Relaxed surfaces of Ni2ZnSi (Fm-3m)

Miller indices refer to the conventional cell with roughly a = 5.6 Å. A slab's termination, or an adsorbate's site, needn't be the most stable one. Unless it was free, the lattice is the bulk crystal's, which may come from another functional.

A (110) slab (8 Ni, 4 Si and 4 Zn atoms), relaxed in RPBE:
16
Lattice="4.0623 0 0 0 5.745 0 0 0 20.0735" pbc="T T F"
Zn 0 0 6.671
Si 0 2.873 7.022
Ni 2.031 1.508 7.091
Ni 2.031 4.237 7.091
Si 2.031 0 8.933
Ni 0 1.41 9.003
Ni 0 4.335 9.003
Zn 2.031 2.873 9.088
Zn 0 0 10.986
Ni 2.031 1.463 11.07
Si 0 2.873 11.14
Ni 2.031 4.282 11.07
Ni 0 1.365 12.982
Ni 0 4.38 12.982
Si 2.031 0 13.052
Zn 2.031 2.873 13.402

A (110) slab with H added as an adsorbate (1 H, 16 Ni, 8 Si and 8 Zn atoms), relaxed in RPBE with the first 16 atoms held:
33
Lattice="4.0623 5.745 0 -4.0623 5.745 0 0 0 20.0735" pbc="T T F"
Zn 0 0 5.421
Zn 0 5.745 5.421
Si 0 2.873 5.772
Ni -2.031 4.237 5.841
Ni 2.031 4.237 5.841
Ni -2.031 7.253 5.841
Ni 2.031 7.253 5.841
Si 0 8.618 5.772
Si -2.031 5.745 7.683
Si 2.031 5.745 7.683
Ni 0 1.41 7.753
Zn -2.031 2.873 7.838
Zn 2.031 2.873 7.838
Ni 0 4.335 7.753
Ni 0 7.155 7.753
Ni 0 10.08 7.753
Zn -0.027 0.04 9.751
Si -0.023 2.873 9.789
Ni -2.08 4.265 9.845
Ni 2.026 4.267 9.842
Zn -0.027 5.705 9.751
Ni -2.037 7.223 9.842
Ni 1.983 7.225 9.845
Si -0.026 8.618 9.925
Ni -0.037 1.494 11.76
Ni -0.037 4.251 11.76
Si -2.063 5.743 11.805
Si 1.999 5.747 11.805
Ni -0.035 7.016 11.757
Ni -0.035 10.219 11.757
Zn -1.952 8.618 12.163
Zn 1.885 8.618 12.156
H 0.06 2.873 12.757

A (110) slab with H added as an adsorbate (1 H, 16 Ni, 8 Si and 8 Zn atoms), relaxed in RPBE with the first 16 atoms held:
33
Lattice="4.0623 5.745 0 -4.0623 5.745 0 0 0 20.0735" pbc="T T F"
Zn 0 0 5.421
Zn 0 5.745 5.421
Si 0 2.873 5.772
Ni -2.031 4.237 5.841
Ni 2.031 4.237 5.841
Ni -2.031 7.253 5.841
Ni 2.031 7.253 5.841
Si 0 8.618 5.772
Si -2.031 5.745 7.683
Si 2.031 5.745 7.683
Ni 0 1.41 7.753
Zn -2.031 2.873 7.838
Zn 2.031 2.873 7.838
Ni 0 4.335 7.753
Ni 0 7.155 7.753
Ni 0 10.08 7.753
Zn 0.297 5.745 9.729
Zn 3.869 5.745 9.732
Si 0.062 2.872 9.842
Ni -1.994 4.441 9.77
Ni -1.994 7.049 9.77
Si 0.062 8.618 9.842
Ni 2.102 3.938 10.162
Ni 2.102 7.552 10.162
Ni 0.067 1.321 11.796
Ni 0.062 4.343 11.754
Si -1.868 5.745 11.779
Si 2.038 5.745 11.762
Ni 0.062 7.147 11.754
Ni 0.067 10.169 11.796
Zn -1.963 2.957 12.372
Zn -1.963 8.533 12.372
H -3.449 5.745 12.762

A (110) slab with CO added as an adsorbate (1 C, 16 Ni, 1 O, 8 Si and 8 Zn atoms), relaxed in RPBE with the first 16 atoms held:
34
Lattice="4.0623 5.745 0 -4.0623 5.745 0 0 0 20.0735" pbc="T T F"
Zn 0 0 5.421
Zn 0 5.745 5.421
Si 0 2.873 5.772
Ni -2.031 4.237 5.841
Ni 2.031 4.237 5.841
Ni -2.031 7.253 5.841
Ni 2.031 7.253 5.841
Si 0 8.618 5.772
Si -2.031 5.745 7.683
Si 2.031 5.745 7.683
Ni 0 1.41 7.753
Zn -2.031 2.873 7.838
Zn 2.031 2.873 7.838
Ni 0 4.335 7.753
Ni 0 7.155 7.753
Ni 0 10.08 7.753
Ni -2.095 4.468 9.735
Zn 0.196 5.804 9.717
Si -0.016 2.872 9.814
Zn 3.811 5.872 9.821
Ni -2.067 7.089 9.787
Si -0.031 8.613 9.838
Ni 2.008 4.049 9.974
Ni 2.024 7.622 10.294
Ni -0.099 4.36 11.651
Ni -0.086 10.111 11.714
Si -2.097 5.708 11.79
Si 1.903 5.689 11.775
Ni -0.11 7.097 11.759
Ni -0.186 1.364 12.158
Zn 1.961 2.815 12.171
Zn 1.863 8.785 12.45
C -0.071 1.496 13.927
O 0.003 1.515 15.084

A (110) slab with CO added as an adsorbate (1 C, 16 Ni, 1 O, 8 Si and 8 Zn atoms), relaxed in RPBE with the first 16 atoms held:
34
Lattice="4.0623 5.745 0 -4.0623 5.745 0 0 0 20.0735" pbc="T T F"
Zn 0 0 5.421
Zn 0 5.745 5.421
Si 0 2.873 5.772
Ni -2.031 4.237 5.841
Ni 2.031 4.237 5.841
Ni -2.031 7.253 5.841
Ni 2.031 7.253 5.841
Si 0 8.618 5.772
Si -2.031 5.745 7.683
Si 2.031 5.745 7.683
Ni 0 1.41 7.753
Zn -2.031 2.873 7.838
Zn 2.031 2.873 7.838
Ni 0 4.335 7.753
Ni 0 7.155 7.753
Ni 0 10.08 7.753
Zn -0.365 5.673 9.743
Zn 4.016 5.806 9.746
Si -0.176 2.89 9.764
Ni 1.856 4.4 9.814
Ni 1.796 7.087 9.825
Si -0.196 8.598 9.92
Ni -2.265 4.027 10.047
Ni -2.231 7.439 10.033
Ni -0.255 1.587 11.845
Si -2.265 5.737 11.807
Ni -0.25 6.913 11.767
Ni -0.23 10.307 11.756
Ni -0.251 4.162 11.868
Si 1.798 5.741 11.863
Zn 2.057 2.943 12.207
Zn 1.523 8.536 12.224
C -0.239 2.862 13.304
O -0.231 2.852 14.49

A (110) slab (16 Ni, 8 Si and 8 Zn atoms), relaxed in RPBE with the first 16 atoms held:
32
Lattice="4.0623 5.745 0 -4.0623 5.745 0 0 0 20.0735" pbc="T T F"
Zn 0 0 5.421
Zn 0 5.745 5.421
Si 0 2.873 5.772
Ni -2.031 4.237 5.841
Ni 2.031 4.237 5.841
Ni -2.031 7.253 5.841
Ni 2.031 7.253 5.841
Si 0 8.618 5.772
Si -2.031 5.745 7.683
Si 2.031 5.745 7.683
Ni 0 1.41 7.753
Zn -2.031 2.873 7.838
Zn 2.031 2.873 7.838
Ni 0 4.335 7.753
Ni 0 7.155 7.753
Ni 0 10.08 7.753
Zn 0.155 5.744 9.73
Zn 3.835 5.744 9.729
Ni -2.068 4.425 9.769
Ni -2.067 7.064 9.768
Si -0.034 2.867 9.863
Si -0.034 8.62 9.862
Ni 1.992 4.004 10.052
Ni 1.992 7.484 10.052
Ni -0.042 1.363 11.741
Ni -0.043 4.38 11.738
Ni -0.043 7.11 11.739
Ni -0.042 10.126 11.74
Si -2.072 5.745 11.831
Si 1.99 5.744 11.777
Zn -2.074 2.951 12.28
Zn -2.073 8.541 12.282
